Relaxed structures from a DFT study of these cases:
- Al in place of one Ir atom 0.6 Å below the Si-terminated IrSi(011) surface; axes b < a < c
- Al in place of one Ir atom 0.8 Å below the Si-terminated IrSi(011) surface; axes b < a < c
- Al in place of one Ir atom 3.5 Å below the Si-terminated IrSi(011) surface; axes b < a < c

They can include metastable forms, forms that only their symmetry keeps from distorting, and reference structures, such as a clean host or a free molecule. Many lattices were held, and may come from another functional. Learned potentials proposed many of the starting structures, and made any amorphous part.

A slab (1 Al, 31 Ir and 32 Si atoms), relaxed in rev-vdW-DF2 with the first 20 atoms held:
64
Lattice="9.0045 0 0 -2.1388 8.7468 0 0 0 24.1" pbc="T T F"
Si 1.628 0.965 5.5
Si 7.384 2.563 5.5
Si 5.061 5.339 5.5
Si 1.812 6.936 5.5
Ir 3.87 0.513 6.288
Ir 8.356 0.492 6.288
Ir 2.784 4.865 6.288
Ir 7.303 4.887 6.288
Ir 0.675 2.987 6.55
Ir 5.194 3.008 6.55
Ir -0.377 7.381 6.55
Ir 4.108 7.36 6.55
Si 6.166 0.937 7.338
Si 2.918 2.535 7.338
Si 0.594 5.311 7.338
Si 6.351 6.908 7.338
Si 2.835 0.018 8.418
Si 8.591 1.615 8.418
Si 6.268 4.391 8.418
Si 3.02 5.989 8.418
Ir -0.487 3.926 9.243
Ir 4.001 3.915 9.234
Ir -1.567 8.292 9.236
Ir 2.95 8.305 9.197
Ir 5.328 6.412 9.449
Ir 1.889 2.037 9.467
Ir 6.414 2.056 9.467
Ir 0.845 6.414 9.462
Si 4.151 1.58 10.235
Si 1.808 4.351 10.285
Si -1.437 5.949 10.256
Si 5.239 8.727 10.256
Si 4.251 5.049 11.337
Si 1.926 7.799 11.32
Si 0.806 0.662 11.352
Si 7.506 3.437 11.365
Ir -0.349 7.33 12.109
Ir 4.148 7.35 12.12
Ir 0.717 2.953 12.206
Ir 5.208 3.001 12.156
Ir 3.14 1.065 12.323
Ir 7.601 1.094 12.382
Ir 2.056 5.449 12.432
Ir 6.547 5.475 12.39
Si 5.347 0.648 13.209
Si 3.025 3.372 13.17
Si -0.203 5.039 13.249
Si 6.463 7.776 13.167
Si 5.71 4.011 14.282
Si 3.224 6.759 14.253
Si 0.072 8.302 14.298
Si -0.257 2.298 14.359
Ir 2.156 1.998 14.902
Ir 6.483 1.889 15.132
Ir 5.436 6.226 15.157
Ir 8.947 0.011 15.272
Ir 4.383 0.054 15.292
Ir 7.872 4.415 15.33
Ir 1.109 6.164 15.269
Si 1.114 3.866 15.858
Si -1.175 6.737 15.902
Si 4.497 8.321 15.871
Si 4.246 2.413 15.978
Al 3.545 4.948 16.173

A slab (1 Al, 31 Ir and 32 Si atoms), relaxed in rev-vdW-DF2 with the first 20 atoms held:
64
Lattice="9.0045 0 0 -2.1388 8.7468 0 0 0 24.1" pbc="T T F"
Si 1.628 0.965 5.5
Si 7.384 2.563 5.5
Si 5.061 5.339 5.5
Si 1.812 6.936 5.5
Ir 3.87 0.513 6.288
Ir 8.356 0.492 6.288
Ir 2.784 4.865 6.288
Ir 7.303 4.887 6.288
Ir 0.675 2.987 6.55
Ir 5.194 3.008 6.55
Ir -0.377 7.381 6.55
Ir 4.108 7.36 6.55
Si 6.166 0.937 7.338
Si 2.918 2.535 7.338
Si 0.594 5.311 7.338
Si 6.351 6.908 7.338
Si 2.835 0.018 8.418
Si 8.591 1.615 8.418
Si 6.268 4.391 8.418
Si 3.02 5.989 8.418
Ir -0.491 3.928 9.217
Ir 3.987 3.928 9.221
Ir -1.566 8.298 9.214
Ir 2.957 8.3 9.232
Ir 6.389 2.073 9.439
Ir 5.344 6.401 9.434
Ir 1.9 2.036 9.462
Ir 0.823 6.428 9.455
Si 7.411 0.01 10.252
Si 4.142 1.589 10.278
Si 1.802 4.358 10.298
Si -1.436 5.958 10.265
Si 7.537 3.363 11.338
Si 1.917 7.743 11.333
Si 0.861 0.587 11.357
Si 4.292 4.95 11.361
Ir 4.185 7.318 11.989
Ir 0.774 2.911 12.172
Ir -0.293 7.282 12.224
Ir 5.305 2.921 12.264
Ir 3.176 1.036 12.403
Ir 7.702 1.015 12.417
Ir 6.578 5.433 12.396
Ir 2.09 5.419 12.503
Si 5.426 0.563 13.148
Si -0.215 4.91 13.135
Si 3.066 3.325 13.228
Si 6.456 7.691 13.263
Si 3.463 6.744 14.193
Si -0.022 8.418 14.312
Si -0.184 2.391 14.366
Si 5.742 4.049 14.399
Ir 6.54 1.844 15.04
Al 1.17 6.2 15.01
Ir 2.155 1.929 15.117
Ir 5.595 6.285 15.215
Ir 2.251 8.667 15.197
Ir 8.978 0.082 15.329
Ir 3.339 4.522 15.258
Ir -0.926 4.62 15.378
Si 4.378 2.386 15.834
Si 4.5 8.313 15.918
Si 1.164 3.811 16.074
Si -1.361 6.808 16.253

A slab (1 Al, 31 Ir and 32 Si atoms), relaxed in rev-vdW-DF2 with the first 20 atoms held:
64
Lattice="9.0045 0 0 -2.1388 8.7468 0 0 0 24.1" pbc="T T F"
Si 1.628 0.965 5.5
Si 7.384 2.563 5.5
Si 5.061 5.339 5.5
Si 1.812 6.936 5.5
Ir 3.87 0.513 6.288
Ir 8.356 0.492 6.288
Ir 2.784 4.865 6.288
Ir 7.303 4.887 6.288
Ir 0.675 2.987 6.55
Ir 5.194 3.008 6.55
Ir -0.377 7.381 6.55
Ir 4.108 7.36 6.55
Si 6.166 0.937 7.338
Si 2.918 2.535 7.338
Si 0.594 5.311 7.338
Si 6.351 6.908 7.338
Si 2.835 0.018 8.418
Si 8.591 1.615 8.418
Si 6.268 4.391 8.418
Si 3.02 5.989 8.418
Ir -0.488 3.922 9.202
Ir 4.011 3.938 9.228
Ir -1.569 8.282 9.188
Ir 2.918 8.324 9.215
Ir 1.926 2.022 9.513
Ir 6.444 2.037 9.471
Ir 0.837 6.405 9.479
Ir 5.312 6.422 9.454
Si 4.194 1.637 10.21
Si 1.796 4.32 10.311
Si -1.44 5.929 10.299
Si 5.236 8.7 10.291
Si 0.811 0.546 11.306
Si 2.112 7.597 11.314
Si 7.657 3.344 11.383
Si 4.366 4.958 11.373
Ir 5.225 2.758 12.193
Ir -0.143 7.41 12.222
Ir 0.943 2.798 12.312
Ir 4.286 7.243 12.325
Ir 7.718 1.035 12.405
Ir 2.109 5.41 12.42
Ir 6.715 5.345 12.453
Al 2.998 1.073 12.569
Si 3.176 3.471 13.287
Si -0.095 4.893 13.303
Si 6.605 7.703 13.254
Si 5.592 0.574 13.369
Si -0.12 2.216 14.445
Si 5.721 3.871 14.409
Si 3.294 6.592 14.459
Si 0.094 8.193 14.501
Ir 2.238 1.825 14.952
Ir 5.631 6.212 15.071
Ir 6.654 1.734 15.237
Ir 1.062 6.1 15.2
Ir 2.324 8.677 15.337
Ir 3.496 4.346 15.424
Ir 7.941 4.265 15.383
Ir -2.096 8.703 15.373
Si 4.446 2.255 15.943
Si 1.207 3.81 15.938
Si 4.611 8.184 15.949
Si -1.155 6.597 15.979
